Relaxed structures from a DFT study of the aqueous cleavage of the Si-O bond of Si(NH2)2(OH)-OSiH3 (a cluster model of silicon oxynitride) by HF with H3O⁺; 3 further explicit waters, its parts already together

They can include metastable forms and fragments. Learned potentials proposed many of the starting structures.

The reactants' complex (1 F, 18 H, 2 N, 6 O and 2 Si atoms, charge +1, singlet), relaxed in B3LYP-D4 in a continuum of water:
29
pbc="F F F"
N 0.289 -1.853 0.098
Si 1.085 -0.527 0.819
N -0.25 0.417 1.633
O 1.806 0.429 -0.253
O 2.086 -0.862 2.028
Si 3.49 -1.318 2.77
F -0.953 -0.267 -3.515
O -1.363 2.21 -0.211
O -3.458 0.473 -0.41
O 0.416 1.58 -2.191
O -1.881 -1.313 -1.615
H -0.142 -2.534 0.728
H 0.831 -2.363 -0.605
H -0.998 -0.182 2.009
H -0.708 1.102 0.975
H 1.316 0.835 -1.025
H 4.627 -0.602 2.147
H 3.38 -0.961 4.201
H 3.663 -2.78 2.618
H -1.392 -0.756 -2.641
H 0.101 0.97 2.427
H -0.75 2.139 -0.983
H -2.809 1.215 -0.356
H -4.173 0.795 -0.98
H -1.404 3.149 0.024
H -0.043 0.936 -2.787
H 0.879 2.209 -2.765
H -2.509 -0.674 -1.169
H -1.136 -1.465 -0.97

The products' complex (1 F, 18 H, 2 N, 6 O and 2 Si atoms, charge +1, singlet), relaxed in B3LYP-D4 in a continuum of water:
29
pbc="F F F"
N 1.862 2.08 -0.386
Si 1.035 0.886 0.904
N 0.28 -0.182 2.322
O -0.494 1.29 0.429
O -1.917 -0.701 -0.757
Si -1.433 -0.914 -2.332
F 1.751 1.792 2.067
O -1.233 -2.489 1.206
O 1.432 -2.93 0.836
O 1.867 -0.349 0.234
O -0.939 3.097 -1.484
H 2.884 2.053 -0.306
H 1.586 3.061 -0.269
H 1.004 -0.596 2.919
H -0.312 -0.966 1.995
H -0.643 1.989 -0.267
H -0.017 -1.354 -2.398
H -2.313 -1.959 -2.898
H -1.577 0.353 -3.094
H -1.942 -3.051 1.551
H -1.481 0.039 -0.262
H -1.621 -1.967 0.466
H -0.308 0.388 2.939
H 1.624 -3.483 0.063
H 1.641 1.825 -1.354
H 1.718 -1.298 0.494
H -1.235 2.633 -2.284
H 0.449 -2.942 0.928
H -1.669 3.698 -1.263

An intermediate (1 F, 18 H, 2 N, 6 O and 2 Si atoms, charge +1, singlet), relaxed in B3LYP-D4 in a continuum of water:
29
pbc="F F F"
N 1.551 0.912 -1.231
Si 1.136 1.042 0.645
N 0.848 1.272 2.543
O 1.292 -0.57 0.909
O -0.303 1.731 0.333
Si -1.709 2.28 -0.298
F 2.434 2.024 0.801
O -0.308 -1.048 -2.338
O 1.698 -2.346 -1.044
O -1.134 -1.621 1.815
O -2.379 -1.335 -0.616
H 2.483 0.523 -1.411
H 1.534 1.832 -1.683
H 0.693 2.255 2.792
H 1.639 0.944 3.107
H 1.49 -1.22 0.177
H -1.715 3.761 -0.22
H -2.842 1.738 0.487
H -1.833 1.862 -1.714
H -1.062 -2.532 2.14
H -1.11 -1.157 -1.76
H -0.616 -1.154 -3.251
H 0.874 0.313 -1.738
H 0.958 -2.049 -1.628
H 1.451 -3.234 -0.744
H -1.972 -1.488 0.273
H -0.217 -1.358 1.58
H -2.904 -2.13 -0.793
H 0.023 0.756 2.867

An intermediate (1 F, 18 H, 2 N, 6 O and 2 Si atoms, charge +1, singlet), relaxed in B3LYP-D4 in a continuum of water:
29
pbc="F F F"
N -1.534 0.238 0.844
Si -0.144 1.042 0.113
N -1.288 1.585 -1.395
O 0.747 0.192 -1.014
O 0.167 2.649 0.358
Si 1.077 3.526 1.418
F 0.855 0.548 1.417
O -1.605 -2.191 -0.097
O 0.406 -3.317 1.055
O -0.621 -1.717 -2.46
O 2.405 -1.53 0.42
H -1.455 0.107 1.854
H -2.46 0.623 0.649
H -0.733 2.064 -2.112
H -2.025 2.24 -1.116
H 1.448 -0.382 -0.633
H 0.624 3.309 2.814
H 2.513 3.173 1.306
H 0.897 4.954 1.064
H -0.832 -2.684 0.361
H -1.324 -2.085 -1.068
H 1.191 -2.766 0.817
H -1.603 -1.193 0.306
H 0.604 -4.209 0.73
H -1.749 0.797 -1.864
H -1.217 -1.322 -3.115
H -0.074 -0.971 -2.114
H 3.335 -1.776 0.294
H 2.394 -0.908 1.168

An intermediate (1 F, 18 H, 2 N, 6 O and 2 Si atoms, charge +1, singlet), relaxed in B3LYP-D4 in a continuum of water:
29
pbc="F F F"
N -1.623 -1.697 -0.352
Si -0.208 -0.406 -0.691
N 1.242 0.862 -0.973
O -0.332 0.135 1.044
O 0.939 -1.571 -0.177
Si 1.816 -2.746 -0.892
F -0.124 -0.902 -2.315
O -1.063 2.458 1.902
O -1.22 3.473 -0.596
O -1.379 0.816 -1.067
O 1.377 -0.732 2.833
H -1.657 -2.424 -1.074
H -1.491 -2.179 0.542
H 1.691 0.713 -1.882
H 0.931 1.837 -0.958
H 0.348 -0.204 1.706
H 2.732 -2.2 -1.929
H 2.635 -3.409 0.155
H 0.949 -3.772 -1.53
H -1.193 2.984 1.071
H -1.929 2.443 2.339
H -0.668 1.047 1.347
H 1.978 0.77 -0.266
H -2.044 3.903 -0.867
H -2.551 -1.264 -0.325
H -1.317 2.52 -0.86
H -1.739 0.719 -1.959
H 1.756 -0.013 3.364
H 2.141 -1.161 2.414

An intermediate (1 F, 18 H, 2 N, 6 O and 2 Si atoms, charge +1, singlet), relaxed in B3LYP-D4 in a continuum of water:
29
pbc="F F F"
N 0.565 2.221 -1.728
Si -0.098 0.913 -0.39
N -1.539 0.522 -1.663
O 0.772 -0.358 -1.175
O -0.928 -0.153 0.767
Si -2.139 0.24 1.822
F -1.029 2.232 0.187
O 0.389 -2.241 1.363
O 0.346 -2.994 -1.092
O 1.247 1.273 0.648
O 2.511 -0.857 1.701
H 1.217 2.871 -1.278
H -0.167 2.798 -2.153
H -2.36 1.119 -1.523
H -1.856 -0.445 -1.545
H 1.715 -0.362 -0.959
H -3.346 0.723 1.109
H -2.481 -1.012 2.543
H -1.715 1.253 2.819
H 1.305 -1.811 1.554
H -0.197 -1.412 1.146
H 0.451 -2.713 0.459
H -1.27 0.615 -2.647
H 0.476 -2.025 -1.289
H 1.079 1.774 -2.493
H 1.076 1.977 1.289
H 2.101 -0.005 1.377
H 1.114 -3.446 -1.474
H 2.762 -0.698 2.624

An intermediate (1 F, 18 H, 2 N, 6 O and 2 Si atoms, charge +1, singlet), relaxed in B3LYP-D4 in a continuum of water:
29
pbc="F F F"
N 0.03 2.312 -1.889
Si -0.384 0.825 -0.698
N -1.184 -0.044 -2.255
O 1.041 -0.013 -1.084
O -1.044 -0.609 0.32
Si -2.441 -0.605 1.276
F -1.907 1.538 -0.423
O 0.289 -2.702 0.455
O 2.645 -1.955 1.424
O 0.307 1.618 0.665
O 2.197 0.58 2.27
H 0.527 3.043 -1.371
H -0.798 2.757 -2.299
H -2.05 0.41 -2.563
H -1.423 -1.019 -2.054
H 1.728 0.016 -0.405
H -3.642 -0.564 0.418
H -2.386 -1.882 2.021
H -2.402 0.539 2.208
H 1.195 -2.469 0.816
H -0.448 -1.493 0.348
H 0.443 -3.065 -0.431
H -0.553 -0.069 -3.063
H 2.934 -2.47 2.192
H 0.643 2.041 -2.665
H -0.307 2.169 1.17
H 1.501 0.987 1.689
H 2.515 -1.028 1.759
H 2.975 1.15 2.17

An intermediate (1 F, 18 H, 2 N, 6 O and 2 Si atoms, charge +1, singlet), relaxed in B3LYP-D4 in a continuum of water:
29
pbc="F F F"
N -1.161 -0.475 0.692
Si 0.062 -0.053 -0.625
N -0.908 -1.183 -1.829
O 1.357 -1.028 -0.907
O -0.319 1.296 -1.434
Si -0.002 2.78 -2.072
F -0.028 -2.469 1.921
O 0.054 3.041 1.658
O -0.618 -3.698 -0.349
O 1.021 0.857 0.652
O 1.793 -0.74 2.492
H -1.3 0.293 1.358
H -0.779 -1.305 1.264
H -0.457 -1.206 -2.75
H -1.878 -0.889 -1.99
H 2.194 -0.818 -0.466
H -1.087 3.702 -1.664
H 1.302 3.28 -1.577
H 0.033 2.662 -3.547
H -0.382 -3.338 0.545
H 0.518 3.841 1.364
H -0.879 3.195 1.437
H -0.923 -2.16 -1.474
H -1.41 -4.237 -0.203
H -2.093 -0.748 0.36
H 1.4 0.281 1.422
H 0.643 1.717 1.039
H 1.163 -1.507 2.338
H 2.684 -1.092 2.346

An intermediate (1 F, 18 H, 2 N, 6 O and 2 Si atoms, charge +1, singlet), relaxed in B3LYP-D4 in a continuum of water:
29
pbc="F F F"
N -0.517 -1.329 1.482
Si 0.949 -0.134 1.035
N 2.435 1.067 0.608
O 1.72 -0.718 2.381
O 1.152 -0.867 -0.419
Si 1.383 -2.109 -1.456
F -2.663 -0.88 -0.526
O -2.684 1.063 1.456
O -0.253 2.227 -1.493
O -0.016 1.208 1.076
O -1.753 0.244 -2.421
H -1.274 -1.299 0.783
H -0.204 -2.303 1.542
H 2.24 1.587 -0.254
H 2.614 1.768 1.335
H 2.601 -0.389 2.611
H 0.711 -1.783 -2.736
H 2.834 -2.304 -1.692
H 0.804 -3.358 -0.898
H -0.684 3.095 -1.523
H -2.904 0.445 0.731
H -3.107 1.901 1.213
H 3.317 0.568 0.449
H -1.177 1.006 -2.111
H -0.941 -1.112 2.39
H -0.987 1.143 1.28
H -0.173 2.004 -0.537
H -1.177 -0.339 -2.941
H -2.247 -0.402 -1.366
